Relaxed structures from a DFT study of the reaction Ga (adatom) + Si (top layer) → Ga (top layer) + Si (adatom) (incorporation of an adatom) on clean Si(001)-2×1, strained by −3.0% in its plane

They can include metastable forms and reference structures, such as a clean host or a free molecule. Learned potentials proposed many of the starting structures, and made any amorphous part.

A slab (GaH32Si112, net moment 1 μB), relaxed in r2SCAN+rVV10 with the first 64 atoms held:
145
Lattice="14.9135 0 0 0 14.9135 0 0 0 25" pbc="T T F"
H 1.864 0.753 6
H 5.593 0.753 6
H 9.321 0.753 6
H 13.049 0.753 6
H 1.864 2.975 6
H 5.593 2.975 6
H 9.321 2.975 6
H 13.049 2.975 6
H 1.864 4.482 6
H 5.593 4.482 6
H 9.321 4.482 6
H 13.049 4.482 6
H 1.864 6.704 6
H 5.593 6.704 6
H 9.321 6.704 6
H 13.049 6.704 6
H 1.864 8.21 6
H 5.593 8.21 6
H 9.321 8.21 6
H 13.049 8.21 6
H 1.864 10.432 6
H 5.593 10.432 6
H 9.321 10.432 6
H 13.049 10.432 6
H 1.864 11.938 6
H 5.593 11.938 6
H 9.321 11.938 6
H 13.049 11.938 6
H 1.864 14.16 6
H 5.593 14.16 6
H 9.321 14.16 6
H 13.049 14.16 6
Si 1.864 1.864 6.993
Si 5.593 1.864 6.993
Si 9.321 1.864 6.993
Si 13.049 1.864 6.993
Si 1.864 5.593 6.993
Si 5.593 5.593 6.993
Si 9.321 5.593 6.993
Si 13.049 5.593 6.993
Si 1.864 9.321 6.993
Si 5.593 9.321 6.993
Si 9.321 9.321 6.993
Si 13.049 9.321 6.993
Si 1.864 13.049 6.993
Si 5.593 13.049 6.993
Si 9.321 13.049 6.993
Si 13.049 13.049 6.993
Si 0 1.864 8.38
Si 3.728 1.864 8.38
Si 7.457 1.864 8.38
Si 11.185 1.864 8.38
Si 0 5.593 8.38
Si 3.728 5.593 8.38
Si 7.457 5.593 8.38
Si 11.185 5.593 8.38
Si 0 9.321 8.38
Si 3.728 9.321 8.38
Si 7.457 9.321 8.38
Si 11.185 9.321 8.38
Si 0 13.049 8.38
Si 3.728 13.049 8.38
Si 7.457 13.049 8.38
Si 11.185 13.049 8.38
Si 3.729 3.738 9.747
Si 3.763 14.905 9.744
Si 14.905 -0.001 9.753
Si 7.411 3.731 9.771
Si 11.2 3.732 9.768
Si 14.858 3.731 9.762
Si 11.224 7.449 9.791
Si 3.794 7.454 9.768
Si 7.454 7.45 9.788
Si 14.899 7.457 9.755
Si 3.762 11.193 9.773
Si 7.413 11.187 9.785
Si 11.188 11.19 9.78
Si 14.858 11.187 9.764
Si 7.441 14.909 9.765
Si 11.242 14.909 9.772
Si 1.885 0.004 11.066
Si 1.84 3.729 11.065
Si 9.308 3.722 11.092
Si 9.34 7.41 11.146
Si 1.887 7.461 11.056
Si 1.848 11.19 11.059
Si 9.297 11.18 11.124
Si 9.342 14.87 11.081
Si 13.096 -0.001 11.218
Si 13.029 3.736 11.227
Si 5.546 3.772 11.193
Si 5.622 7.459 11.247
Si 13.087 7.457 11.227
Si 13.025 11.189 11.231
Si 5.587 14.896 11.188
Si 5.582 11.215 11.264
Si 9.391 1.833 12.412
Si 1.889 1.867 12.431
Si 1.854 5.599 12.419
Si 1.862 9.325 12.418
Si 1.866 13.052 12.425
Si 5.515 1.876 12.529
Si 9.32 9.309 12.486
Si 9.295 13.036 12.521
Si 13.101 1.865 12.63
Si 9.276 5.521 12.552
Si 13.065 9.321 12.648
Si 5.578 5.591 12.681
Si 13.061 5.597 12.656
Si 5.57 9.334 12.66
Si 5.595 13.097 12.7
Si 13.071 13.059 12.65
Si 7.479 1.861 13.731
Si 11.173 1.715 13.929
Si 3.678 1.759 13.978
Si 0.107 1.976 13.965
Si 0.086 5.47 13.973
Si 3.625 5.728 13.965
Si 11.163 5.774 14.026
Si 11.155 9.149 13.987
Si 3.63 9.211 13.969
Si 0.088 9.434 13.963
Si 7.493 9.36 13.97
Si 0.091 12.931 13.973
Si 3.636 13.191 13.982
Si 11.152 13.234 13.975
Si 7.459 5.518 14.078
Si 7.518 13.248 14.067
Si 2.753 3.735 14.707
Si 10.386 3.731 14.665
Si 0.986 7.454 14.716
Si 2.738 11.2 14.711
Si 10.412 11.197 14.689
Si 1.004 14.909 14.714
Ga 8.496 7.454 14.99
Si 8.133 11.262 15.093
Si 8.371 0.185 15.238
Si 8.114 3.601 15.243
Si 3.211 0.022 15.517
Si 10.756 0.045 15.538
Si 0.548 3.72 15.504
Si 3.189 7.467 15.513
Si 0.533 11.18 15.501
Si 10.846 7.475 15.618
Si 6.87 1.774 16.053

A slab (GaH32Si112, net moment 1 μB), relaxed in r2SCAN+rVV10 with the first 64 atoms held:
145
Lattice="14.9135 0 0 0 14.9135 0 0 0 25" pbc="T T F"
H 1.864 0.753 6
H 5.593 0.753 6
H 9.321 0.753 6
H 13.049 0.753 6
H 1.864 2.975 6
H 5.593 2.975 6
H 9.321 2.975 6
H 13.049 2.975 6
H 1.864 4.482 6
H 5.593 4.482 6
H 9.321 4.482 6
H 13.049 4.482 6
H 1.864 6.704 6
H 5.593 6.704 6
H 9.321 6.704 6
H 13.049 6.704 6
H 1.864 8.21 6
H 5.593 8.21 6
H 9.321 8.21 6
H 13.049 8.21 6
H 1.864 10.432 6
H 5.593 10.432 6
H 9.321 10.432 6
H 13.049 10.432 6
H 1.864 11.938 6
H 5.593 11.938 6
H 9.321 11.938 6
H 13.049 11.938 6
H 1.864 14.16 6
H 5.593 14.16 6
H 9.321 14.16 6
H 13.049 14.16 6
Si 1.864 1.864 6.993
Si 5.593 1.864 6.993
Si 9.321 1.864 6.993
Si 13.049 1.864 6.993
Si 1.864 5.593 6.993
Si 5.593 5.593 6.993
Si 9.321 5.593 6.993
Si 13.049 5.593 6.993
Si 1.864 9.321 6.993
Si 5.593 9.321 6.993
Si 9.321 9.321 6.993
Si 13.049 9.321 6.993
Si 1.864 13.049 6.993
Si 5.593 13.049 6.993
Si 9.321 13.049 6.993
Si 13.049 13.049 6.993
Si 0 1.864 8.38
Si 3.728 1.864 8.38
Si 7.457 1.864 8.38
Si 11.185 1.864 8.38
Si 0 5.593 8.38
Si 3.728 5.593 8.38
Si 7.457 5.593 8.38
Si 11.185 5.593 8.38
Si 0 9.321 8.38
Si 3.728 9.321 8.38
Si 7.457 9.321 8.38
Si 11.185 9.321 8.38
Si 0 13.049 8.38
Si 3.728 13.049 8.38
Si 7.457 13.049 8.38
Si 11.185 13.049 8.38
Si 0.004 11.177 9.739
Si 3.732 0.003 9.762
Si 7.385 0 9.771
Si 14.86 0.01 9.752
Si 3.778 3.726 9.76
Si 7.458 3.728 9.784
Si 11.228 3.728 9.787
Si 14.877 3.721 9.773
Si 3.757 7.456 9.76
Si 7.431 7.463 9.785
Si 11.213 7.458 9.773
Si 14.856 7.458 9.769
Si 3.779 11.191 9.756
Si 7.445 11.182 9.768
Si 11.226 11.186 9.769
Si 11.183 14.908 9.774
Si 1.83 0.002 11.068
Si 9.272 0.001 11.09
Si 1.878 3.719 11.059
Si 9.348 3.721 11.137
Si 1.852 7.453 11.056
Si 9.331 7.461 11.114
Si 1.887 11.187 11.063
Si 9.335 11.182 11.102
Si 5.543 0.026 11.234
Si 13.034 0.033 11.204
Si 5.61 3.723 11.22
Si 5.578 7.459 11.233
Si 5.607 11.212 11.214
Si 13.101 11.153 11.175
Si 13.06 3.695 11.264
Si 13.03 7.445 11.252
Si 1.854 1.863 12.437
Si 1.864 5.587 12.413
Si 1.881 9.317 12.416
Si 1.829 13.048 12.428
Si 9.344 1.835 12.492
Si 9.349 5.61 12.503
Si 9.397 9.33 12.494
Si 9.22 13.042 12.474
Si 13.121 13.037 12.524
Si 5.569 5.583 12.64
Si 5.549 9.349 12.62
Si 5.542 13.073 12.647
Si 13.007 1.832 12.726
Si 5.588 1.884 12.676
Si 13.057 5.568 12.671
Si 13.091 9.337 12.655
Si 11.168 13.045 13.746
Si 7.489 9.4 13.902
Si 0.071 1.732 13.986
Si 7.529 1.751 13.989
Si 3.638 2 13.982
Si 3.635 5.48 13.96
Si 11.145 5.504 14.017
Si 7.478 5.594 13.981
Si 0.095 5.696 13.961
Si 0.112 9.192 13.961
Si 11.202 9.397 14.033
Si 3.642 9.467 13.979
Si 3.607 12.956 13.959
Si 0.04 13.158 13.98
Si 7.414 13.327 14.028
Si 11.063 1.808 14.084
Si 2.714 0.025 14.714
Si 0.986 3.713 14.72
Si 8.498 3.686 14.724
Si 2.75 7.471 14.703
Si 0.976 11.188 14.707
Si 8.331 11.365 14.655
Ga 8.442 7.51 14.955
Si 10.278 14.787 15.216
Si 10.806 7.454 15.252
Si 10.585 11.313 15.295
Si 3.191 3.746 15.513
Si 10.686 3.692 15.478
Si 0.547 7.445 15.499
Si 3.181 11.216 15.51
Si 0.508 14.898 15.513
Si 7.902 0.069 15.583
Si 11.795 13.214 16.046

A slab (GaH32Si112, net moment 1 μB), relaxed in r2SCAN+rVV10 with the first 64 atoms held:
145
Lattice="14.9135 0 0 0 14.9135 0 0 0 25" pbc="T T F"
H 1.864 0.753 6
H 5.593 0.753 6
H 9.321 0.753 6
H 13.049 0.753 6
H 1.864 2.975 6
H 5.593 2.975 6
H 9.321 2.975 6
H 13.049 2.975 6
H 1.864 4.482 6
H 5.593 4.482 6
H 9.321 4.482 6
H 13.049 4.482 6
H 1.864 6.704 6
H 5.593 6.704 6
H 9.321 6.704 6
H 13.049 6.704 6
H 1.864 8.21 6
H 5.593 8.21 6
H 9.321 8.21 6
H 13.049 8.21 6
H 1.864 10.432 6
H 5.593 10.432 6
H 9.321 10.432 6
H 13.049 10.432 6
H 1.864 11.938 6
H 5.593 11.938 6
H 9.321 11.938 6
H 13.049 11.938 6
H 1.864 14.16 6
H 5.593 14.16 6
H 9.321 14.16 6
H 13.049 14.16 6
Si 1.864 1.864 6.993
Si 5.593 1.864 6.993
Si 9.321 1.864 6.993
Si 13.049 1.864 6.993
Si 1.864 5.593 6.993
Si 5.593 5.593 6.993
Si 9.321 5.593 6.993
Si 13.049 5.593 6.993
Si 1.864 9.321 6.993
Si 5.593 9.321 6.993
Si 9.321 9.321 6.993
Si 13.049 9.321 6.993
Si 1.864 13.049 6.993
Si 5.593 13.049 6.993
Si 9.321 13.049 6.993
Si 13.049 13.049 6.993
Si 0 1.864 8.38
Si 3.728 1.864 8.38
Si 7.457 1.864 8.38
Si 11.185 1.864 8.38
Si 0 5.593 8.38
Si 3.728 5.593 8.38
Si 7.457 5.593 8.38
Si 11.185 5.593 8.38
Si 0 9.321 8.38
Si 3.728 9.321 8.38
Si 7.457 9.321 8.38
Si 11.185 9.321 8.38
Si 0 13.049 8.38
Si 3.728 13.049 8.38
Si 7.457 13.049 8.38
Si 11.185 13.049 8.38
Si 11.18 11.195 9.745
Si 7.426 0.001 9.759
Si 11.239 0 9.773
Si 3.732 3.73 9.776
Si 7.405 3.73 9.775
Si 11.22 3.733 9.776
Si 14.86 3.73 9.778
Si 11.242 7.448 9.754
Si -0.001 7.459 9.767
Si 3.799 7.456 9.769
Si 7.459 7.453 9.765
Si 3.744 11.189 9.763
Si 7.405 11.183 9.772
Si 14.864 11.186 9.763
Si 3.767 14.907 9.783
Si 14.885 14.908 9.774
Si 9.325 0.002 11.056
Si 1.833 3.743 11.103
Si 9.312 3.739 11.073
Si 1.905 7.43 11.078
Si 9.361 7.45 11.072
Si 1.847 11.162 11.076
Si 9.303 11.168 11.081
Si 1.864 14.888 11.1
Si 5.615 0.008 11.24
Si 5.562 3.725 11.235
Si 5.642 7.44 11.229
Si 13.072 7.429 11.205
Si 5.566 11.187 11.23
Si 13.002 11.23 11.183
Si 13.069 0.015 11.257
Si 13.039 3.756 11.267
Si 1.843 1.853 12.442
Si 9.305 1.864 12.421
Si 1.955 9.3 12.437
Si 9.298 13.051 12.416
Si 1.842 5.604 12.49
Si 9.349 5.596 12.456
Si 9.368 9.304 12.457
Si 12.985 9.345 12.524
Si 1.819 13 12.475
Si 5.649 9.313 12.638
Si 5.575 1.868 12.681
Si 13.038 1.883 12.688
Si 5.598 5.581 12.673
Si 13.096 5.62 12.718
Si 5.596 13.053 12.663
Si 13.01 13.051 12.674
Si 0.031 9.348 13.739
Si 7.555 5.471 13.941
Si 7.576 9.432 13.94
Si 3.62 1.751 13.98
Si 11.072 1.775 13.972
Si 0.069 2.016 14.003
Si 7.53 1.993 13.971
Si 3.659 5.712 13.984
Si 11.148 5.765 14.014
Si 3.744 9.12 13.971
Si 11.181 9.177 14.004
Si 0.015 12.946 14.029
Si 7.536 12.928 13.975
Si 3.651 13.172 13.97
Si 11.059 13.17 13.969
Si 0.123 5.644 14.08
Si 8.446 0.007 14.727
Si 2.736 3.745 14.735
Si 10.194 3.787 14.715
Si 2.926 11.125 14.676
Si 10.207 11.148 14.703
Si 0.956 0.024 14.756
Ga 8.619 7.45 14.909
Si 0.898 7.593 15.202
Si 0.664 11.057 15.299
Si 10.643 0.014 15.519
Si 0.539 3.782 15.505
Si 7.998 3.752 15.514
Si 3.277 7.443 15.544
Si 8.01 11.16 15.505
Si 3.17 14.909 15.506
Si 10.93 7.475 15.631
Si 14.309 9.18 16.046

A slab (GaH32Si112, net moment 1 μB), relaxed in r2SCAN+rVV10 with the first 64 atoms held:
145
Lattice="14.9135 0 0 0 14.9135 0 0 0 25" pbc="T T F"
H 1.864 0.753 6
H 5.593 0.753 6
H 9.321 0.753 6
H 13.049 0.753 6
H 1.864 2.975 6
H 5.593 2.975 6
H 9.321 2.975 6
H 13.049 2.975 6
H 1.864 4.482 6
H 5.593 4.482 6
H 9.321 4.482 6
H 13.049 4.482 6
H 1.864 6.704 6
H 5.593 6.704 6
H 9.321 6.704 6
H 13.049 6.704 6
H 1.864 8.21 6
H 5.593 8.21 6
H 9.321 8.21 6
H 13.049 8.21 6
H 1.864 10.432 6
H 5.593 10.432 6
H 9.321 10.432 6
H 13.049 10.432 6
H 1.864 11.938 6
H 5.593 11.938 6
H 9.321 11.938 6
H 13.049 11.938 6
H 1.864 14.16 6
H 5.593 14.16 6
H 9.321 14.16 6
H 13.049 14.16 6
Si 1.864 1.864 6.993
Si 5.593 1.864 6.993
Si 9.321 1.864 6.993
Si 13.049 1.864 6.993
Si 1.864 5.593 6.993
Si 5.593 5.593 6.993
Si 9.321 5.593 6.993
Si 13.049 5.593 6.993
Si 1.864 9.321 6.993
Si 5.593 9.321 6.993
Si 9.321 9.321 6.993
Si 13.049 9.321 6.993
Si 1.864 13.049 6.993
Si 5.593 13.049 6.993
Si 9.321 13.049 6.993
Si 13.049 13.049 6.993
Si 0 1.864 8.38
Si 3.728 1.864 8.38
Si 7.457 1.864 8.38
Si 11.185 1.864 8.38
Si 0 5.593 8.38
Si 3.728 5.593 8.38
Si 7.457 5.593 8.38
Si 11.185 5.593 8.38
Si 0 9.321 8.38
Si 3.728 9.321 8.38
Si 7.457 9.321 8.38
Si 11.185 9.321 8.38
Si 0 13.049 8.38
Si 3.728 13.049 8.38
Si 7.457 13.049 8.38
Si 11.185 13.049 8.38
Si 11.18 3.718 9.745
Si 3.768 0.006 9.783
Si 11.24 0 9.773
Si 14.886 0.005 9.774
Si 3.744 3.725 9.763
Si 7.405 3.731 9.772
Si 14.864 3.728 9.763
Si -0.001 7.455 9.767
Si 3.798 7.458 9.769
Si 7.458 7.46 9.765
Si 11.243 7.466 9.753
Si 3.731 11.184 9.776
Si 7.405 11.184 9.774
Si 11.22 11.181 9.776
Si 14.86 11.184 9.778
Si 7.427 14.912 9.759
Si 1.864 0.023 11.1
Si 9.303 3.741 11.081
Si 1.847 3.75 11.077
Si 1.905 7.48 11.079
Si 9.36 7.459 11.071
Si 1.833 11.168 11.103
Si 9.312 11.171 11.072
Si 9.326 14.909 11.056
Si 5.566 3.73 11.23
Si 13.001 3.685 11.183
Si 5.641 7.476 11.228
Si 13.072 7.486 11.205
Si 5.562 11.192 11.234
Si 5.616 14.908 11.24
Si 13.039 11.159 11.267
Si 13.07 14.9 11.257
Si 9.299 1.859 12.418
Si 1.955 5.61 12.441
Si 9.306 13.046 12.42
Si 1.844 13.058 12.442
Si 1.819 1.911 12.473
Si 9.368 5.606 12.457
Si 12.984 5.57 12.525
Si 1.84 9.307 12.489
Si 9.349 9.313 12.454
Si 5.647 5.605 12.64
Si 5.598 1.863 12.661
Si 13.013 1.865 12.675
Si 5.595 9.336 12.67
Si 13.096 9.295 12.718
Si 5.575 13.048 12.682
Si 13.039 13.032 12.689
Si 0.029 5.563 13.742
Si 7.576 5.483 13.937
Si 7.552 9.446 13.936
Si 3.652 1.749 13.965
Si 11.061 1.75 13.969
Si 0.018 1.967 14.03
Si 7.536 1.989 13.978
Si 11.18 5.742 14.006
Si 3.745 5.802 13.976
Si 3.656 9.209 13.982
Si 11.147 9.153 14.011
Si 0.07 12.896 14.003
Si 7.532 12.922 13.97
Si 11.073 13.143 13.973
Si 3.62 13.169 13.982
Si 0.123 9.267 14.081
Si 2.93 3.795 14.676
Si 10.21 3.771 14.705
Si 10.192 11.132 14.714
Si 2.734 11.176 14.735
Si 8.447 14.909 14.727
Si 0.959 14.888 14.756
Ga 8.62 7.467 14.907
Si 0.9 7.318 15.203
Si 0.669 3.855 15.301
Si 3.172 0.013 15.506
Si 8.012 3.759 15.507
Si 3.276 7.48 15.547
Si 0.538 11.13 15.507
Si 7.997 11.161 15.514
Si 10.644 14.905 15.517
Si 10.929 7.444 15.632
Si 14.312 5.73 16.049

A slab (GaH32Si112, net moment 1 μB), relaxed in r2SCAN+rVV10 with the first 64 atoms held:
145
Lattice="14.9135 0 0 0 14.9135 0 0 0 25" pbc="T T F"
H 1.864 0.753 6
H 5.593 0.753 6
H 9.321 0.753 6
H 13.049 0.753 6
H 1.864 2.975 6
H 5.593 2.975 6
H 9.321 2.975 6
H 13.049 2.975 6
H 1.864 4.482 6
H 5.593 4.482 6
H 9.321 4.482 6
H 13.049 4.482 6
H 1.864 6.704 6
H 5.593 6.704 6
H 9.321 6.704 6
H 13.049 6.704 6
H 1.864 8.21 6
H 5.593 8.21 6
H 9.321 8.21 6
H 13.049 8.21 6
H 1.864 10.432 6
H 5.593 10.432 6
H 9.321 10.432 6
H 13.049 10.432 6
H 1.864 11.938 6
H 5.593 11.938 6
H 9.321 11.938 6
H 13.049 11.938 6
H 1.864 14.16 6
H 5.593 14.16 6
H 9.321 14.16 6
H 13.049 14.16 6
Si 1.864 1.864 6.993
Si 5.593 1.864 6.993
Si 9.321 1.864 6.993
Si 13.049 1.864 6.993
Si 1.864 5.593 6.993
Si 5.593 5.593 6.993
Si 9.321 5.593 6.993
Si 13.049 5.593 6.993
Si 1.864 9.321 6.993
Si 5.593 9.321 6.993
Si 9.321 9.321 6.993
Si 13.049 9.321 6.993
Si 1.864 13.049 6.993
Si 5.593 13.049 6.993
Si 9.321 13.049 6.993
Si 13.049 13.049 6.993
Si 0 1.864 8.38
Si 3.728 1.864 8.38
Si 7.457 1.864 8.38
Si 11.185 1.864 8.38
Si 0 5.593 8.38
Si 3.728 5.593 8.38
Si 7.457 5.593 8.38
Si 11.185 5.593 8.38
Si 0 9.321 8.38
Si 3.728 9.321 8.38
Si 7.457 9.321 8.38
Si 11.185 9.321 8.38
Si 0 13.049 8.38
Si 3.728 13.049 8.38
Si 7.457 13.049 8.38
Si 11.185 13.049 8.38
Si 14.876 7.446 9.746
Si 3.754 0.001 9.768
Si 11.202 0 9.771
Si 3.783 3.723 9.76
Si 7.459 3.735 9.782
Si 11.236 3.732 9.781
Si 14.886 3.729 9.771
Si 3.751 7.454 9.761
Si 7.41 7.455 9.773
Si 11.199 7.456 9.765
Si 3.771 11.192 9.758
Si 7.428 11.189 9.767
Si 11.223 11.185 9.771
Si 14.9 11.194 9.751
Si 7.411 14.908 9.785
Si 14.85 14.912 9.773
Si 1.885 3.723 11.06
Si 9.356 3.777 11.122
Si 1.848 7.453 11.06
Si 9.304 7.463 11.092
Si 1.877 11.182 11.065
Si 9.324 11.208 11.086
Si 1.845 14.912 11.061
Si 9.314 14.909 11.101
Si 5.614 3.708 11.224
Si 5.568 7.448 11.233
Si 13.05 7.412 11.191
Si 5.593 11.21 11.224
Si 13.079 11.209 11.204
Si 13.069 3.727 11.258
Si 5.569 14.912 11.254
Si 13.015 14.909 11.253
Si 1.866 1.861 12.426
Si 9.326 1.88 12.449
Si 1.872 5.588 12.421
Si 1.819 9.315 12.422
Si 9.208 9.342 12.435
Si 1.861 13.049 12.424
Si 9.391 5.648 12.521
Si 13.1 9.305 12.535
Si 9.313 13.043 12.489
Si 5.568 5.566 12.641
Si 5.503 9.336 12.615
Si 5.601 1.864 12.686
Si 13.048 1.857 12.685
Si 13.052 5.593 12.689
Si 13.046 13.039 12.684
Si 5.591 13.053 12.691
Si 11.131 9.282 13.738
Si 7.402 9.394 13.934
Si 0.091 1.743 13.979
Si 7.547 1.73 14.008
Si 3.642 1.975 13.978
Si 11.103 1.972 14.001
Si 3.642 5.464 13.975
Si 7.498 5.536 13.952
Si 0.098 5.708 13.965
Si 0.033 9.198 13.971
Si 3.593 9.441 13.958
Si 3.63 12.921 13.98
Si 11.119 12.944 14.039
Si 0.086 13.168 13.971
Si 7.542 13.158 14.003
Si 11.158 5.603 14.087
Si 0.994 3.727 14.719
Si 8.53 3.661 14.731
Si 2.723 7.448 14.701
Si 0.952 11.171 14.713
Si 2.734 14.907 14.721
Si 10.157 0.007 14.777
Ga 8.357 7.497 14.911
Si 8.07 11.219 15.139
Si 10.433 11.041 15.251
Si 10.702 7.565 15.354
Si 3.197 3.722 15.514
Si 10.717 3.749 15.523
Si 0.516 7.456 15.5
Si 3.158 11.173 15.513
Si 0.531 14.909 15.515
Si 7.952 14.905 15.53
Si 11.98 9.451 16.015

A slab (GaH32Si112, net moment 1 μB), relaxed in r2SCAN+rVV10 with the first 64 atoms held:
145
Lattice="14.9135 0 0 0 14.9135 0 0 0 25" pbc="T T F"
H 1.864 0.753 6
H 5.593 0.753 6
H 9.321 0.753 6
H 13.049 0.753 6
H 1.864 2.975 6
H 5.593 2.975 6
H 9.321 2.975 6
H 13.049 2.975 6
H 1.864 4.482 6
H 5.593 4.482 6
H 9.321 4.482 6
H 13.049 4.482 6
H 1.864 6.704 6
H 5.593 6.704 6
H 9.321 6.704 6
H 13.049 6.704 6
H 1.864 8.21 6
H 5.593 8.21 6
H 9.321 8.21 6
H 13.049 8.21 6
H 1.864 10.432 6
H 5.593 10.432 6
H 9.321 10.432 6
H 13.049 10.432 6
H 1.864 11.938 6
H 5.593 11.938 6
H 9.321 11.938 6
H 13.049 11.938 6
H 1.864 14.16 6
H 5.593 14.16 6
H 9.321 14.16 6
H 13.049 14.16 6
Si 1.864 1.864 6.993
Si 5.593 1.864 6.993
Si 9.321 1.864 6.993
Si 13.049 1.864 6.993
Si 1.864 5.593 6.993
Si 5.593 5.593 6.993
Si 9.321 5.593 6.993
Si 13.049 5.593 6.993
Si 1.864 9.321 6.993
Si 5.593 9.321 6.993
Si 9.321 9.321 6.993
Si 13.049 9.321 6.993
Si 1.864 13.049 6.993
Si 5.593 13.049 6.993
Si 9.321 13.049 6.993
Si 13.049 13.049 6.993
Si 0 1.864 8.38
Si 3.728 1.864 8.38
Si 7.457 1.864 8.38
Si 11.185 1.864 8.38
Si 0 5.593 8.38
Si 3.728 5.593 8.38
Si 7.457 5.593 8.38
Si 11.185 5.593 8.38
Si 0 9.321 8.38
Si 3.728 9.321 8.38
Si 7.457 9.321 8.38
Si 11.185 9.321 8.38
Si 0 13.049 8.38
Si 3.728 13.049 8.38
Si 7.457 13.049 8.38
Si 11.185 13.049 8.38
Si 11.184 7.446 9.749
Si 7.393 0.001 9.768
Si 3.764 3.73 9.773
Si 7.443 3.729 9.766
Si 11.234 3.73 9.778
Si 14.893 3.73 9.766
Si 3.755 7.454 9.765
Si 7.415 7.455 9.768
Si 14.866 7.457 9.761
Si 3.787 11.191 9.762
Si 7.457 11.188 9.764
Si 11.225 11.194 9.759
Si 14.908 11.186 9.763
Si 3.734 14.911 9.782
Si 11.214 14.908 9.78
Si 14.858 14.911 9.778
Si 1.867 3.745 11.096
Si 9.335 3.745 11.094
Si 1.853 7.476 11.069
Si 9.306 7.455 11.087
Si 1.898 11.209 11.076
Si 9.346 11.174 11.096
Si 1.831 14.896 11.104
Si 9.294 14.907 11.065
Si 5.564 0.006 11.249
Si 5.611 3.706 11.218
Si 13.08 3.705 11.24
Si 13.01 7.416 11.187
Si 5.584 7.459 11.232
Si 5.629 11.225 11.21
Si 13.067 11.224 11.195
Si 13.038 14.883 11.27
Si 1.85 1.871 12.446
Si 9.311 1.86 12.43
Si 1.956 9.335 12.434
Si 1.826 5.636 12.461
Si 9.335 5.611 12.478
Si 9.371 9.303 12.466
Si 12.993 9.319 12.512
Si 1.837 13.033 12.486
Si 9.325 13.051 12.451
Si 5.58 5.568 12.624
Si 5.618 9.359 12.604
Si 13.051 1.845 12.68
Si 5.587 1.869 12.686
Si 13.033 5.573 12.651
Si 13.095 13.019 12.723
Si 5.601 13.063 12.681
Si 0.032 9.299 13.73
Si 7.517 9.393 13.942
Si 0.074 1.709 14.007
Si 7.538 1.726 13.994
Si 3.63 1.99 13.986
Si 11.094 1.956 13.969
Si 3.653 5.477 13.952
Si 11.124 5.502 13.989
Si 7.482 5.564 13.973
Si 0.028 5.686 14.01
Si 11.176 9.396 13.967
Si 3.74 9.545 13.97
Si 3.651 12.943 13.979
Si 11.122 12.927 13.989
Si 7.541 13.206 14.011
Si 0.123 12.994 14.084
Si 2.738 0 14.737
Si 8.51 3.663 14.711
Si 2.941 7.529 14.663
Si 8.547 11.28 14.711
Si 10.193 14.894 14.734
Si 0.967 3.7 14.754
Ga 8.467 7.481 14.934
Si 10.838 7.463 15.203
Si 0.903 11.042 15.2
Si 0.674 7.577 15.276
Si 7.992 0.013 15.544
Si 3.181 3.749 15.506
Si 10.702 3.717 15.496
Si 3.28 11.216 15.548
Si 10.748 11.158 15.496
Si 0.542 14.857 15.509
Si 14.324 9.441 16.043
